Relaxed structures from a DFT study of an ordered monolayer of the phosphonic acid C6H7O3P (R-PO(OH)2 → RPO3H* + ½ H2, R = phenyl) on bare Ta(110)

They can include metastable forms, forms that only their symmetry keeps from distorting, and reference structures, such as a clean host or a free molecule. Many lattices were held, and may come from another functional. Learned potentials proposed many of the starting structures, and made any amorphous part.

A slab (12 C, 12 H, 6 O, 2 P and 20 Ta atoms), relaxed in rev-vdW-DF2 with the first 10 atoms held:
52
Lattice="-6.6556 2.6893 0 -0.9508 -5.3786 0 0 0 36" pbc="T T F"
Ta -2.852 -4.034 1
Ta -6.656 -1.345 1
Ta -3.803 -1.345 1
Ta -0.951 -1.345 1
Ta -4.754 1.345 1
Ta -4.754 -2.689 3.329
Ta -1.902 -2.689 3.329
Ta -5.705 0 3.329
Ta -2.852 0 3.329
Ta 0 0 3.329
Ta -2.851 -4.057 5.623
Ta -0.967 -1.356 5.635
Ta -4.737 1.368 5.619
Ta -6.653 -1.336 5.678
Ta -3.796 -1.336 5.686
Ta -1.944 -2.709 7.84
Ta -4.731 -2.708 7.941
Ta -5.588 0.12 7.929
Ta -0.048 -0.046 7.951
Ta -2.801 0.047 8.126
O -0.542 -2.587 9.566
O -5.225 -1.347 9.692
O -7.501 -2.398 10.065
H -4.715 1.36 10.056
H -3.075 -2.773 10.204
O -2.606 -0.178 10.247
P -6.654 -1.16 10.343
O -4.497 1.294 11.082
O -3.053 -3.149 11.157
P -2.973 0.915 11.245
H -0.493 -1.401 11.788
C -6.656 -0.797 12.092
C -6.949 0.504 12.523
H -6.242 -2.833 12.691
H -3.949 -1.358 12.74
C -6.451 -1.819 13.031
C -2.817 0.467 12.966
C -3.462 -0.681 13.442
H -2.577 -3.187 13.49
C -3.105 -4.063 13.864
C -0.341 -1.911 13.891
H -0.581 -0.903 14.225
C -6.506 -1.532 14.393
C -3.479 -0.946 14.81
C -6.759 -0.23 14.825
H -6.348 -2.336 15.118
C -3.12 -4.344 15.23
H -3.993 -1.833 15.177
C -2.844 -0.088 15.708
H -2.594 -3.681 15.92
H -6.791 0 15.895
H -2.867 -0.303 16.78

A slab (12 C, 12 H, 6 O, 2 P and 20 Ta atoms), relaxed in rev-vdW-DF2 with the first 10 atoms held:
52
Lattice="-6.6556 2.6893 0 -0.9508 -5.3786 0 0 0 36" pbc="T T F"
Ta -2.852 -4.034 1
Ta -6.656 -1.345 1
Ta -3.803 -1.345 1
Ta -0.951 -1.345 1
Ta -4.754 1.345 1
Ta -4.754 -2.689 3.329
Ta -1.902 -2.689 3.329
Ta -5.705 0 3.329
Ta -2.852 0 3.329
Ta 0 0 3.329
Ta -2.854 -4.032 5.625
Ta -0.939 -1.322 5.647
Ta -4.766 1.335 5.629
Ta -6.645 -1.352 5.679
Ta -3.827 -1.353 5.677
Ta -1.858 -2.716 7.745
Ta -2.849 0.009 7.942
Ta -5.728 0.077 8.008
Ta -4.815 -2.803 8.053
Ta -0.945 -5.342 8.222
O -3.006 -0.57 10.016
O -4.654 -2.498 10.135
O -5.465 -0.063 10.133
O -7.559 -2.541 10.375
P -4.369 -1.067 10.603
H -2.466 0.483 10.829
H -6.714 -0.028 10.887
O -0.925 -2.86 11.437
P -1.426 -4.339 11.504
O -2.972 -4.226 11.481
H -4.765 1.23 12.214
C -4.286 -0.879 12.382
H -3.792 -2.924 12.859
C -4.507 0.411 12.892
H -1.378 -1.294 13.008
C -1.124 -4.886 13.201
C -3.968 -1.927 13.256
C -0.841 -0.638 13.694
H -6.633 -0.453 13.736
C -7.129 -1.347 14.103
C -4.401 0.644 14.262
C -3.872 -1.683 14.625
H -4.592 1.644 14.651
C -0.84 -0.908 15.06
C -4.076 -0.399 15.129
H -3.628 -2.51 15.299
H -1.366 -1.787 15.431
C -7.138 -1.621 15.473
C -0.195 -0.056 15.957
H -6.625 -0.942 16.158
H -3.986 -0.208 16.203
H -0.213 -0.27 17.029

A slab (12 C, 12 H, 6 O, 2 P and 20 Ta atoms), relaxed in rev-vdW-DF2 with the first 10 atoms held:
52
Lattice="6.6556 5.3786 0 -3.8032 2.6893 0 0 0 36" pbc="T T F"
Ta -1.902 1.345 1
Ta 0.951 1.345 1
Ta 0 4.034 1
Ta 2.852 4.034 1
Ta 1.902 6.723 1
Ta 0 0 3.329
Ta -0.951 2.689 3.329
Ta 1.902 2.689 3.329
Ta 0.951 5.379 3.329
Ta 3.803 5.379 3.329
Ta -1.904 1.349 5.646
Ta 0.932 1.326 5.636
Ta -0.004 4.025 5.638
Ta 2.869 4.053 5.616
Ta 1.912 6.739 5.646
Ta 1.903 2.671 7.713
Ta 0.984 5.38 7.948
Ta 3.787 5.406 8.003
Ta -0.996 2.673 8.091
Ta -0.004 0.03 8.191
O 3.584 4.961 10.12
O 0.738 5.275 10.115
O -0.656 2.8 10.161
O -0.014 0.331 10.296
H 1.409 3.764 10.544
O 2.081 3.017 10.67
P 3.569 3.562 10.776
H 4.09 6.033 10.987
P -0.59 1.545 11.054
O 4.64 6.594 11.638
H 2.324 6.372 12.081
C 4.008 3.703 12.503
H -0.645 3.923 12.627
C 0.144 1.914 12.652
C 1.559 6.442 12.854
H -2.837 2.647 12.989
C -0.196 3.139 13.237
H 1.982 3.749 13.233
C 0.684 0.903 13.448
C 3.034 3.809 13.498
C 1.922 6.594 14.189
H 2.976 6.587 14.457
C -0.014 3.339 14.604
C 0.836 1.1 14.822
C 3.405 3.993 14.829
H -0.284 4.297 15.044
C 4.753 4.044 15.178
C 0.479 2.311 15.406
H -2.564 2.983 15.439
H 2.629 4.092 15.591
H 5.048 4.179 16.223
H 0.591 2.459 16.484

A slab (12 C, 12 H, 6 O, 2 P and 24 Ta atoms), relaxed in rev-vdW-DF2 with the first 12 atoms held:
56
Lattice="5.7048 8.0679 0 -3.8032 2.6893 0 0 0 36" pbc="T T F"
Ta -1.902 1.345 1
Ta 0.951 1.345 1
Ta 0 4.034 1
Ta 2.852 4.034 1
Ta 1.902 6.723 1
Ta 4.754 6.723 1
Ta 0 0 3.329
Ta -0.951 2.689 3.329
Ta 1.902 2.689 3.329
Ta 0.951 5.379 3.329
Ta 3.803 5.379 3.329
Ta 2.852 8.068 3.329
Ta -1.895 1.358 5.641
Ta -2.863 4.016 5.639
Ta 0 4.034 5.646
Ta 2.863 4.054 5.645
Ta 1.892 6.709 5.644
Ta 4.748 6.719 5.65
Ta -1.901 5.377 7.737
Ta 2.847 8.065 7.753
Ta 5.683 8.05 8.041
Ta -0.949 2.689 8.105
Ta 0.936 5.363 8.052
Ta 3.796 5.378 8.144
O -1.141 2.725 10.208
O 1.004 5.17 10.213
O 3.563 5.329 10.25
O 1.981 10.609 10.213
H -0.514 5.475 10.748
H 4.299 8.27 10.715
P -2.392 2.155 10.887
P 2.309 4.741 10.921
O 3.376 8.635 10.93
O -1.429 5.847 10.977
H 1.855 7.349 12.102
C -2.446 2.695 12.594
H -0.352 3.238 12.644
C 2.204 5.276 12.631
C 1.988 6.635 12.917
H 4.955 7.596 12.852
C -1.282 3.166 13.217
C -3.639 2.587 13.328
H -1.287 5.989 13.453
C 2.358 4.356 13.678
C 1.956 7.066 14.243
H 1.793 8.124 14.463
C -1.315 3.532 14.564
C 0.137 0.27 14.671
H -0.403 3.899 15.042
C 2.31 4.794 15.003
H 4.905 8.268 15.231
C -2.505 3.431 15.29
C 2.119 6.148 15.286
H 2.436 4.072 15.814
H -2.529 3.725 16.342
H 2.089 6.492 16.324

A slab (12 C, 12 H, 6 O, 2 P and 24 Ta atoms), relaxed in rev-vdW-DF2 with the first 12 atoms held:
56
Lattice="0 8.0679 0 -5.7048 0 0 0 0 36" pbc="T T F"
Ta -4.754 1.345 1
Ta -1.902 1.345 1
Ta -2.852 4.034 1
Ta 0 4.034 1
Ta -3.803 6.723 1
Ta -0.951 6.723 1
Ta -2.852 0 3.329
Ta 0 0 3.329
Ta -3.803 2.689 3.329
Ta -0.951 2.689 3.329
Ta -4.754 5.379 3.329
Ta -1.902 5.379 3.329
Ta -1.897 1.364 5.639
Ta -0.021 4.016 5.641
Ta -3.793 6.73 5.625
Ta -4.765 1.342 5.655
Ta -2.859 4.043 5.667
Ta -0.945 6.729 5.664
Ta -2.821 0.056 7.834
Ta -4.698 5.346 7.829
Ta -3.896 2.717 7.974
Ta -1.006 2.632 8.117
Ta -1.809 5.433 8.126
Ta -0.023 8.031 8.074
O -1.307 2.361 10.229
O -3.877 2.815 10.235
O -4.604 5.337 10.232
O -1.496 5.591 10.242
O -5.533 7.633 10.261
O -2.967 0.424 10.39
H -3.94 0.148 10.47
H -4.461 4.36 10.466
P -0.179 6.198 10.726
P -2.693 1.986 10.756
C -2.677 2.046 12.544
C -0.14 6.144 12.513
H -3.922 7.158 12.645
H -0.766 1.029 12.672
H -4.589 3.055 12.723
H -2.03 5.108 12.694
C -1.595 1.471 13.233
C -1.185 5.544 13.233
C -4.749 6.701 13.198
C -3.74 2.618 13.259
C -1.585 1.466 14.628
C -1.137 5.512 14.628
C -4.711 6.67 14.591
C -3.717 2.62 14.655
H -3.86 7.112 15.116
H -0.746 1.009 15.158
H -4.546 3.074 15.205
H -1.952 5.039 15.182
C -2.645 2.04 15.338
C -0.053 6.078 15.306
H -2.634 2.032 16.431
H -0.023 6.059 16.399

A slab (24 Ta atoms), relaxed in rev-vdW-DF2 with the first 12 atoms held:
24
Lattice="0 8.0679 0 -5.7048 0 0 0 0 36" pbc="T T F"
Ta -4.754 1.345 1
Ta -1.902 1.345 1
Ta -2.852 4.034 1
Ta 0 4.034 1
Ta -3.803 6.723 1
Ta -0.951 6.723 1
Ta -2.852 0 3.329
Ta 0 0 3.329
Ta -3.803 2.689 3.329
Ta -0.951 2.689 3.329
Ta -4.754 5.379 3.329
Ta -1.902 5.379 3.329
Ta -4.754 1.344 5.662
Ta -1.901 1.345 5.662
Ta -2.852 4.034 5.662
Ta 0 4.034 5.661
Ta -3.803 6.723 5.661
Ta -0.95 6.723 5.661
Ta -5.704 0 7.904
Ta -2.851 0 7.901
Ta -3.804 2.688 7.903
Ta -0.95 2.69 7.902
Ta -4.753 5.378 7.902
Ta -1.9 5.379 7.902

A slab (12 C, 12 H, 6 O, 2 P and 24 Ta atoms), relaxed in rev-vdW-DF2 with the first 12 atoms held:
56
Lattice="-4.754 5.3786 0 -3.8032 -5.3786 0 0 0 36" pbc="T T F"
Ta -2.852 -4.034 1
Ta -6.656 -1.345 1
Ta -3.803 -1.345 1
Ta -0.951 -1.345 1
Ta -4.754 1.345 1
Ta -1.902 1.345 1
Ta -4.754 -2.689 3.329
Ta -1.902 -2.689 3.329
Ta -5.705 0 3.329
Ta -2.852 0 3.329
Ta 0 0 3.329
Ta -3.803 2.689 3.329
Ta -3.821 -1.36 5.649
Ta -4.751 1.351 5.622
Ta -1.9 1.363 5.649
Ta -5.71 4.019 5.648
Ta -6.661 -1.346 5.689
Ta -7.592 1.354 5.656
Ta -2.912 -0.006 7.791
Ta -0.054 0.026 7.814
Ta -5.684 0.06 7.993
Ta -4.733 -2.71 8.077
Ta -3.837 2.63 8.069
Ta -6.619 2.72 8.132
O -3.654 3.08 10.128
O -5.989 -0.123 10.161
O -4.498 -2.784 10.255
O -1.961 -2.464 10.263
O -4.748 5.287 10.314
H -3.912 -4.487 10.475
P -7.203 -0.905 10.691
H -4.373 -0.183 10.658
P -3.294 -2.057 10.899
O -3.428 -0.471 10.86
H -4.971 -3.893 12.441
C -7.016 -1.044 12.46
C -3.328 -2.491 12.642
H -5.651 0.628 12.624
H -4.506 2.609 12.576
C -4.252 -3.434 13.125
C -3.867 3.295 13.139
H -1.748 -1.106 13.167
C -6.164 -0.175 13.16
C -2.452 -1.857 13.537
C -4.274 -3.754 14.482
C -5.971 -0.349 14.528
C -3.68 3.14 14.512
C -2.484 -2.179 14.893
H -1.194 0.893 14.853
H -4.19 2.331 15.041
H -5.295 0.315 15.071
C -6.632 -1.376 15.206
C -3.389 -3.133 15.365
H -1.794 -1.685 15.584
H -6.471 -1.512 16.278
H -3.41 -3.388 16.428

A slab (24 Ta atoms), relaxed in rev-vdW-DF2 with the first 12 atoms held:
24
Lattice="5.7048 8.0679 0 -3.8032 2.6893 0 0 0 36" pbc="T T F"
Ta -1.902 1.345 1
Ta 0.951 1.345 1
Ta 0 4.034 1
Ta 2.852 4.034 1
Ta 1.902 6.723 1
Ta 4.754 6.723 1
Ta 0 0 3.329
Ta -0.951 2.689 3.329
Ta 1.902 2.689 3.329
Ta 0.951 5.379 3.329
Ta 3.803 5.379 3.329
Ta 2.852 8.068 3.329
Ta -1.901 1.345 5.647
Ta 0.951 1.344 5.648
Ta 0 4.034 5.646
Ta 2.853 4.035 5.647
Ta 1.901 6.723 5.648
Ta 4.754 6.723 5.646
Ta -0.949 2.692 7.889
Ta -1.9 5.378 7.889
Ta 0.948 5.377 7.89
Ta 3.804 5.381 7.889
Ta 2.854 8.068 7.89
Ta 1.901 10.754 7.889

A slab (12 C, 12 H, 6 O, 2 P and 28 Ta atoms), relaxed in rev-vdW-DF2 with the first 14 atoms held:
60
Lattice="8.5572 8.0679 0 -3.8032 2.6893 0 0 0 36" pbc="T T F"
Ta -1.902 1.345 1
Ta 0.951 1.345 1
Ta 0 4.034 1
Ta 2.852 4.034 1
Ta 1.902 6.723 1
Ta 4.754 6.723 1
Ta 3.803 9.412 1
Ta 0 0 3.329
Ta -0.951 2.689 3.329
Ta 1.902 2.689 3.329
Ta 0.951 5.379 3.329
Ta 3.803 5.379 3.329
Ta 2.852 8.068 3.329
Ta 5.705 8.068 3.329
Ta 0.963 1.363 5.633
Ta 4.758 6.729 5.643
Ta 6.653 9.402 5.631
Ta 0.012 4.045 5.667
Ta 2.842 4.02 5.654
Ta 1.9 6.724 5.664
Ta 3.788 9.395 5.658
Ta -0.926 2.669 7.795
Ta 3.797 5.372 7.763
Ta 8.535 8.077 7.774
Ta 1.896 2.662 8.096
Ta 2.803 8.053 8.099
Ta 5.722 8.094 8.103
Ta 0.968 5.375 8.163
O 5.514 8.307 10.167
O 2.009 2.447 10.257
O 0.763 5.319 10.261
O 2.935 8.023 10.255
H 0.515 2.797 10.825
P -0.476 4.746 10.97
H 5.293 5.917 10.992
P 4.295 7.862 10.984
O -0.391 3.169 11.085
O 4.474 6.345 11.399
H -2.676 2.033 11.891
H 2.878 4.703 12.013
C 4.196 8.862 12.462
C 5.085 9.936 12.623
C -0.545 5.355 12.652
C 3.048 4.038 12.862
H 2.451 7.835 13.254
C 3.164 8.654 13.392
H -0.166 3.433 13.575
C -3.624 2.728 13.713
C -0.333 4.5 13.744
H 0.872 0.875 13.841
C 3.075 4.55 14.159
H 2.92 5.62 14.321
C 6.82 6.833 14.472
C 7.705 7.905 14.632
C -0.329 5.018 15.04
C 3.286 3.698 15.247
H 6.001 6.685 15.18
H 7.578 8.595 15.471
H -0.161 4.351 15.889
H 3.298 4.103 16.262

A slab (12 C, 12 H, 6 O, 2 P and 28 Ta atoms), relaxed in rev-vdW-DF2 with the first 14 atoms held:
60
Lattice="8.5572 8.0679 0 -3.8032 2.6893 0 0 0 36" pbc="T T F"
Ta -1.902 1.345 1
Ta 0.951 1.345 1
Ta 0 4.034 1
Ta 2.852 4.034 1
Ta 1.902 6.723 1
Ta 4.754 6.723 1
Ta 3.803 9.412 1
Ta 0 0 3.329
Ta -0.951 2.689 3.329
Ta 1.902 2.689 3.329
Ta 0.951 5.379 3.329
Ta 3.803 5.379 3.329
Ta 2.852 8.068 3.329
Ta 5.705 8.068 3.329
Ta -1.897 1.354 5.629
Ta -0.007 4.026 5.647
Ta 3.79 9.396 5.631
Ta 0.963 1.365 5.656
Ta 2.848 4.034 5.667
Ta 1.913 6.739 5.655
Ta 4.744 6.716 5.661
Ta -0.014 0.011 7.771
Ta 0.975 5.372 7.756
Ta 5.701 8.075 7.805
Ta -0.967 2.668 8.109
Ta 1.908 2.713 8.109
Ta 3.788 5.394 8.134
Ta 2.881 8.098 8.111
O -1.116 2.808 10.169
O 3.978 5.353 10.224
O 2.068 2.612 10.275
O 2.754 8.209 10.277
H 4.265 7.828 10.862
P -1.117 4.089 11.017
P 5.218 5.864 10.969
H 1.041 3.796 11.051
O 5.158 7.445 11.14
H -0.082 0.783 11.253
O 0.363 4.401 11.487
C 0.34 0.779 12.264
C -2.106 3.778 12.472
H 3.137 4.592 12.503
C 5.212 5.187 12.626
H 3.483 8.372 13.048
C 4.024 4.645 13.139
H 7.025 8.319 13.183
C -0.475 0.475 13.351
C 2.552 7.954 13.438
C -1.571 3.769 13.766
H -0.512 3.989 13.915
C 3.982 4.191 14.457
C 0.059 0.469 14.644
C 2.503 7.493 14.753
C -2.396 3.461 14.851
H 3.052 3.778 14.854
C 1.317 6.958 15.264
H 3.398 7.542 15.377
H 7.974 8.297 15.496
H -1.98 3.448 15.861
H 1.28 6.6 16.295

A slab (12 C, 12 H, 6 O, 2 P and 28 Ta atoms), relaxed in rev-vdW-DF2 with the first 14 atoms held:
60
Lattice="8.5572 8.0679 0 -3.8032 2.6893 0 0 0 36" pbc="T T F"
Ta -1.902 1.345 1
Ta 0.951 1.345 1
Ta 0 4.034 1
Ta 2.852 4.034 1
Ta 1.902 6.723 1
Ta 4.754 6.723 1
Ta 3.803 9.412 1
Ta 0 0 3.329
Ta -0.951 2.689 3.329
Ta 1.902 2.689 3.329
Ta 0.951 5.379 3.329
Ta 3.803 5.379 3.329
Ta 2.852 8.068 3.329
Ta 5.705 8.068 3.329
Ta 1.916 6.754 5.62
Ta 3.787 9.395 5.633
Ta 6.653 9.408 5.595
Ta 0.964 1.358 5.666
Ta 0.003 4.025 5.701
Ta 2.856 4.038 5.691
Ta 4.737 6.729 5.655
Ta 0.996 5.479 7.826
Ta 5.7 8.088 7.837
Ta 4.789 10.685 7.796
Ta -0.975 2.579 7.924
Ta 1.886 2.676 8.024
Ta 3.742 5.48 8.103
Ta 2.848 8.104 8.1
O 0.356 2.851 9.729
O -0.334 5.279 9.684
O 3.891 5.382 10.295
O 2.665 8.263 10.261
H -2.59 3.331 10.567
P 0.178 4.129 10.599
H 2.305 4.824 10.799
H 4.186 7.878 10.823
P 5.155 5.924 10.992
O 5.072 7.503 11.131
O 1.503 4.544 11.339
C -2.273 3.395 11.614
C -0.956 3.771 11.931
H 8.149 8.226 12.368
C -3.18 3.104 12.63
C 5.303 5.296 12.666
H 3.32 4.422 12.774
H 3.528 8.741 12.879
C -0.549 3.825 13.274
C 4.255 4.616 13.3
C 2.7 8.218 13.362
H 0.477 4.101 13.521
C -2.777 3.166 13.966
C -1.462 3.519 14.284
C 4.409 4.178 14.618
C 2.85 7.766 14.671
H -3.492 2.946 14.763
H 3.586 3.651 15.106
H 3.795 7.929 15.194
H -1.142 3.555 15.329
C 1.8 7.093 15.303
H 1.919 6.738 16.329
